Relaxed surfaces of AlGaRh2 (Fm-3m)

Miller indices refer to the conventional cell with roughly a = 6.0 Å. A slab's termination, or an adsorbate's site, needn't be the most stable one. Unless it was free, the lattice is the bulk crystal's, which may come from another functional.

A (110) slab (7 Al, 7 Ga and 14 Rh atoms), relaxed in r2SCAN:
28
Lattice="4.2264 0 0 0 5.9771 0 0 0 27.0192" pbc="T T F"
Ga 0 2.989 6.982
Al 0 0 7.114
Rh 2.113 1.506 7.275
Rh 2.113 4.471 7.275
Ga 2.113 0 9.26
Rh 0 1.498 9.34
Al 2.113 2.989 9.258
Rh 0 4.479 9.34
Al 0 0 11.38
Rh 2.113 1.493 11.415
Ga 0 2.989 11.393
Rh 2.113 4.484 11.415
Ga 2.113 0 13.51
Rh 0 1.492 13.51
Al 2.113 2.989 13.51
Rh 0 4.485 13.51
Al 0 0 15.639
Rh 2.113 1.493 15.604
Ga 0 2.989 15.626
Rh 2.113 4.484 15.604
Rh 0 1.498 17.679
Rh 0 4.479 17.679
Ga 2.113 0 17.759
Al 2.113 2.989 17.761
Rh 2.113 1.506 19.744
Rh 2.113 4.471 19.744
Al 0 0 19.905
Ga 0 2.989 20.037

A (331) slab (16 Al, 16 Ga and 32 Rh atoms), relaxed in r2SCAN:
64
Lattice="8.4528 0 0 2.1132 9.2113 0 0 0 25.3098" pbc="T T F"
Ga 4.223 2.83 7.325
Rh 2.216 1.363 7.684
Rh 6.24 1.377 7.683
Al 6.347 9.114 7.873
Al 10.558 9.199 7.882
Ga 2.113 6.225 8.33
Ga 6.338 6.235 8.338
Rh 4.211 7.668 8.317
Rh 8.467 7.701 8.327
Rh 4.228 4.804 8.894
Rh 8.45 4.902 8.983
Al 2.048 3.413 9.108
Al 6.401 3.416 9.119
Rh 8.452 1.948 9.564
Rh 4.226 1.94 9.687
Ga 2.106 0.449 9.93
Ga 6.346 0.463 9.939
Rh 2.113 8.232 10.307
Rh 6.341 8.242 10.306
Al 4.231 6.766 10.583
Al 8.449 6.767 10.598
Rh 2.136 5.328 10.958
Rh 6.317 5.322 10.98
Ga 4.228 3.891 11.271
Ga 8.45 3.875 11.259
Rh 2.116 2.415 11.63
Rh 6.337 2.416 11.644
Al 8.453 0.986 11.94
Al 4.227 0.959 12.008
Rh 4.224 8.715 12.312
Rh 8.457 8.719 12.326
Ga 2.114 7.271 12.653
Ga 6.339 7.273 12.657
Rh 4.229 5.829 12.998
Rh 8.449 5.825 12.984
Al 2.113 4.374 13.301
Al 6.339 4.347 13.37
Rh 4.223 2.918 13.679
Rh 8.456 2.917 13.666
Ga 2.111 1.442 14.039
Ga 6.342 1.458 14.05
Rh 0.023 0.011 14.33
Rh 4.203 0.005 14.352
Al 4.222 7.778 14.726
Al 8.457 7.778 14.712
Rh 2.112 6.302 15.004
Rh 6.34 6.312 15.002
Ga 4.234 4.884 15.379
Ga 8.446 4.869 15.371
Rh 2.114 3.393 15.622
Rh 6.34 3.385 15.745
Al 4.292 1.92 16.202
Al 8.391 1.917 16.191
Rh 6.343 0.431 16.327
Rh 2.111 0.529 16.416
Rh 8.438 6.844 16.983
Rh 4.242 6.876 16.993
Ga 2.115 8.309 16.972
Ga 6.34 8.319 16.98
Al 6.347 5.345 17.428
Al 2.106 5.43 17.437
Rh 4.124 3.97 17.626
Rh 8.553 3.956 17.627
Ga 2.116 2.503 17.985

A (210) slab (16 Al, 16 Ga and 32 Rh atoms), relaxed in r2SCAN:
64
Lattice="5.9771 0 0 0 13.3651 0 0 0 25.0321" pbc="T T F"
Ga 2.989 3.844 7.329
Al 2.989 10.499 7.394
Rh 1.492 1.984 8.013
Rh 4.485 1.984 8.013
Rh 1.46 8.669 8.003
Rh 4.517 8.669 8.003
Ga 2.989 0.029 8.324
Ga 0 6.639 8.353
Al 0 0.005 8.478
Al 2.989 6.764 8.453
Rh 1.502 4.781 9.154
Rh 4.475 4.781 9.154
Rh 1.5 11.459 9.151
Rh 4.477 11.459 9.151
Ga 0 2.783 9.794
Al 0 9.45 9.811
Al 2.989 2.681 9.871
Ga 2.989 9.37 9.872
Rh 1.489 0.679 10.561
Rh 4.488 0.679 10.561
Rh 1.484 7.363 10.562
Rh 4.493 7.363 10.562
Ga 2.989 5.354 11.129
Al 2.989 12.045 11.119
Al 0 5.361 11.163
Ga 0 12.038 11.168
Rh 1.49 3.357 11.851
Rh 4.487 3.357 11.851
Rh 1.491 10.041 11.854
Rh 4.487 10.041 11.854
Al 0 1.345 12.511
Ga 2.989 1.331 12.515
Ga 0 8.025 12.517
Al 2.989 8.011 12.521
Rh 1.499 5.999 13.181
Rh 4.478 5.999 13.181
Rh 1.498 12.679 13.178
Rh 4.479 12.679 13.178
Ga 0 4.001 13.903
Al 2.989 3.995 13.869
Al 0 10.676 13.913
Ga 2.989 10.683 13.864
Rh 1.504 1.993 14.47
Rh 4.473 1.993 14.47
Rh 1.5 8.676 14.471
Rh 4.478 8.676 14.471
Ga 2.989 6.572 15.238
Al 0 6.675 15.161
Al 2.989 13.271 15.221
Ga 0 13.351 15.16
Rh 1.486 4.574 15.878
Rh 4.491 4.574 15.878
Rh 1.488 11.261 15.881
Rh 4.489 11.261 15.881
Al 0 2.591 16.579
Al 2.989 9.35 16.554
Ga 2.989 2.717 16.679
Ga 0 9.327 16.709
Rh 1.528 0.687 17.029
Rh 4.449 0.687 17.029
Rh 1.497 7.372 17.019
Rh 4.48 7.372 17.019
Al 0 12.222 17.638
Ga 0 5.512 17.703

A (211) slab (9 Al, 9 Ga and 18 Rh atoms), relaxed in r2SCAN:
36
Lattice="4.2264 0 0 0 10.3526 0 0 0 24.1005" pbc="T T F"
Ga 0 5.191 7.201
Al 0 0.006 7.275
Rh 0 7.778 7.339
Rh 0 2.65 7.358
Ga 2.113 1.779 8.205
Al 2.113 6.962 8.288
Rh 2.113 4.403 8.401
Rh 2.113 9.575 8.395
Al 0 3.474 9.623
Ga 0 8.646 9.621
Rh 0 0.89 9.661
Rh 0 6.057 9.666
Al 2.113 0.018 10.8
Rh 2.113 2.604 10.842
Ga 2.113 5.185 10.803
Rh 2.113 7.78 10.845
Rh 0 9.492 12.047
Ga 0 1.725 12.05
Rh 0 4.312 12.054
Al 0 6.902 12.05
Rh 2.113 0.847 13.258
Al 2.113 3.433 13.301
Rh 2.113 6.024 13.255
Ga 2.113 8.619 13.297
Rh 0 2.561 14.44
Rh 0 7.746 14.434
Ga 0 5.158 14.48
Al 0 10.33 14.477
Rh 2.113 4.229 15.706
Rh 2.113 9.401 15.699
Al 2.113 6.842 15.812
Ga 2.113 1.672 15.895
Rh 0 0.8 16.742
Al 0 3.445 16.826
Rh 0 6.026 16.762
Ga 0 8.612 16.899
